Relaxed surfaces of TaSbGa2O8 (C2/c)

Miller indices refer to the conventional cell with roughly a = 9.2 Å, b = 11.2 Å, c = 5.0 Å, beta = 90.5°. A slab's termination, or an adsorbate's site, needn't be the most stable one. Unless it was free, the lattice is the bulk crystal's, which may come from another functional.

A (001) slab (8 Ga, 32 O, 4 Sb and 4 Ta atoms), relaxed in r2SCAN:
48
Lattice="7.2117 0 0 -1.3922 7.076 0 0 0 24.1087" pbc="T T F"
O 0.867 0.414 7.319
O 6.176 2.455 7.521
O 1.886 6.037 7.481
O 3.963 4.169 7.556
Ga 0.623 2.014 8.272
Ta 4.469 2.592 8.302
Ga 3.501 5.815 8.405
Sb 0.168 6.063 8.355
O 2.539 2.062 8.894
O 4.929 0.567 9.092
O 0.625 4.179 9.097
O 5.544 5.679 9.066
O 0.268 1.354 10.002
O 5.162 3.04 10.003
O 3.212 4.904 10.065
O 0.942 6.557 10.071
Ga 2.139 1.237 10.75
Sb 5.735 1.125 10.807
Ta 1.492 4.608 10.792
Ga 5.104 4.87 10.796
O 3.909 1.378 11.627
O 1.628 2.934 11.618
O -0.391 4.874 11.678
O 4.551 6.501 11.677
O 1.252 0.555 12.432
O 6.193 2.182 12.431
O 4.174 4.122 12.491
O 1.894 5.678 12.482
Ga 0.698 2.185 13.313
Ta 4.311 2.448 13.317
Sb 0.067 5.931 13.301
Ga 3.664 5.818 13.359
O 4.861 0.499 14.038
O 2.59 2.151 14.043
O 0.64 4.016 14.105
O 5.535 5.702 14.107
O 0.259 1.376 15.043
O 5.178 2.877 15.012
O 0.874 6.489 15.017
O 3.264 4.994 15.214
Ga 2.302 1.241 15.704
Sb 5.635 0.992 15.754
Ta 1.334 4.463 15.807
Ga 5.18 5.042 15.837
O 3.917 1.018 16.628
O 1.84 2.887 16.552
O -0.374 4.601 16.587
O 4.935 6.642 16.79

A (001) slab with H added as an adsorbate (8 Ga, 1 H, 32 O, 4 Sb and 4 Ta atoms, net moment 1 μB), relaxed in r2SCAN with the first 28 atoms held:
49
Lattice="7.2117 0 0 -1.3922 7.076 0 0 0 24.1087" pbc="T T F"
O 0.867 0.414 6.069
O 1.886 6.037 6.231
O 6.176 2.455 6.271
O 3.963 4.169 6.306
Ga 0.623 2.014 7.022
Ta 4.469 2.592 7.052
Sb 0.168 6.063 7.105
Ga 3.501 5.815 7.155
O 2.539 2.062 7.644
O 4.929 0.567 7.842
O 0.625 4.179 7.847
O 5.544 5.679 7.816
O 0.268 1.354 8.752
O 5.162 3.04 8.753
O 3.212 4.904 8.815
O 0.942 6.557 8.821
Ga 2.139 1.237 9.5
Ta 1.492 4.608 9.542
Ga 5.104 4.87 9.546
Sb 5.735 1.125 9.557
O 3.909 1.378 10.377
O 1.628 2.934 10.368
O -0.391 4.874 10.428
O 4.551 6.501 10.427
O 1.252 0.555 11.182
O 6.193 2.182 11.181
O 4.174 4.122 11.241
O 1.894 5.678 11.232
Ga 0.719 2.203 12.005
Sb 0.059 5.925 12.034
Ta 4.34 2.465 12.104
Ga 3.658 5.871 12.142
O 2.605 2.149 12.78
O 0.605 3.984 12.829
O 5.534 5.72 12.845
O 4.9 0.566 12.953
O 0.323 1.334 13.73
O 0.883 6.461 13.722
O 5.118 3.023 13.8
O 3.204 4.993 13.875
Ga 2.147 1.196 14.365
Ta 1.364 4.429 14.506
Ga 5.213 4.906 14.516
Sb 5.783 1.012 14.669
O 1.895 2.873 15.309
O -0.31 4.605 15.332
O 3.641 0.844 15.496
O 4.852 6.44 15.529
H 3.567 1.468 16.23

A (001) slab (8 Ga, 32 O, 4 Sb and 4 Ta atoms), relaxed in HSE06+D4 with the first 28 atoms held:
48
Lattice="7.2117 0 0 -1.3922 7.076 0 0 0 24.1087" pbc="T T F"
O 0.867 0.414 6.069
O 1.886 6.037 6.231
O 6.176 2.455 6.271
O 3.963 4.169 6.306
Ga 0.623 2.014 7.022
Ta 4.469 2.592 7.052
Sb 0.168 6.063 7.105
Ga 3.501 5.815 7.155
O 2.539 2.062 7.644
O 4.929 0.567 7.842
O 0.625 4.179 7.847
O 5.544 5.679 7.816
O 0.268 1.354 8.752
O 5.162 3.04 8.753
O 3.212 4.904 8.815
O 0.942 6.557 8.821
Ga 2.139 1.237 9.5
Ta 1.492 4.608 9.542
Ga 5.104 4.87 9.546
Sb 5.735 1.125 9.557
O 3.909 1.378 10.377
O 1.628 2.934 10.368
O -0.391 4.874 10.428
O 4.551 6.501 10.427
O 1.252 0.555 11.182
O 6.193 2.182 11.181
O 4.174 4.122 11.241
O 1.894 5.678 11.232
Sb 0.071 5.934 12.035
Ga 0.698 2.189 12.051
Ta 4.313 2.45 12.052
Ga 3.663 5.817 12.097
O 4.866 0.499 12.763
O 2.597 2.151 12.77
O 0.647 4.025 12.832
O 5.545 5.705 12.831
O 5.182 2.869 13.732
O 0.871 6.493 13.74
O 0.253 1.389 13.77
O 3.268 5.002 13.942
Ga 2.32 1.248 14.423
Sb 5.642 1 14.459
Ta 1.341 4.468 14.524
Ga 5.192 5.064 14.559
O 3.936 1.034 15.335
O 1.843 2.895 15.261
O -0.362 4.613 15.299
O 4.934 6.66 15.496

A (001) slab with H added as an adsorbate (8 Ga, 1 H, 32 O, 4 Sb and 4 Ta atoms, net moment 1 μB), relaxed in HSE06+D4 with the first 28 atoms held:
49
Lattice="7.2117 0 0 -1.3922 7.076 0 0 0 24.1087" pbc="T T F"
O 0.867 0.414 6.069
O 1.886 6.037 6.231
O 6.176 2.455 6.271
O 3.963 4.169 6.306
Ga 0.623 2.014 7.022
Ta 4.469 2.592 7.052
Sb 0.168 6.063 7.105
Ga 3.501 5.815 7.155
O 2.539 2.062 7.644
O 4.929 0.567 7.842
O 0.625 4.179 7.847
O 5.544 5.679 7.816
O 0.268 1.354 8.752
O 5.162 3.04 8.753
O 3.212 4.904 8.815
O 0.942 6.557 8.821
Ga 2.139 1.237 9.5
Ta 1.492 4.608 9.542
Ga 5.104 4.87 9.546
Sb 5.735 1.125 9.557
O 3.909 1.378 10.377
O 1.628 2.934 10.368
O -0.391 4.874 10.428
O 4.551 6.501 10.427
O 1.252 0.555 11.182
O 6.193 2.182 11.181
O 4.174 4.122 11.241
O 1.894 5.678 11.232
Ga 0.717 2.207 11.992
Sb 0.063 5.928 12.018
Ta 4.341 2.469 12.09
Ga 3.656 5.869 12.128
O 2.611 2.15 12.758
O 0.607 3.989 12.804
O 5.543 5.721 12.817
O 4.905 0.568 12.926
O 0.326 1.34 13.71
O 0.883 6.462 13.696
O 5.124 3.02 13.775
O 3.201 4.993 13.844
Ga 2.155 1.197 14.332
Ta 1.374 4.427 14.471
Ga 5.231 4.906 14.481
Sb 5.787 1.01 14.623
O 1.897 2.876 15.275
O -0.294 4.618 15.294
O 3.659 0.878 15.455
O 4.841 6.442 15.476
H 3.577 1.523 16.167
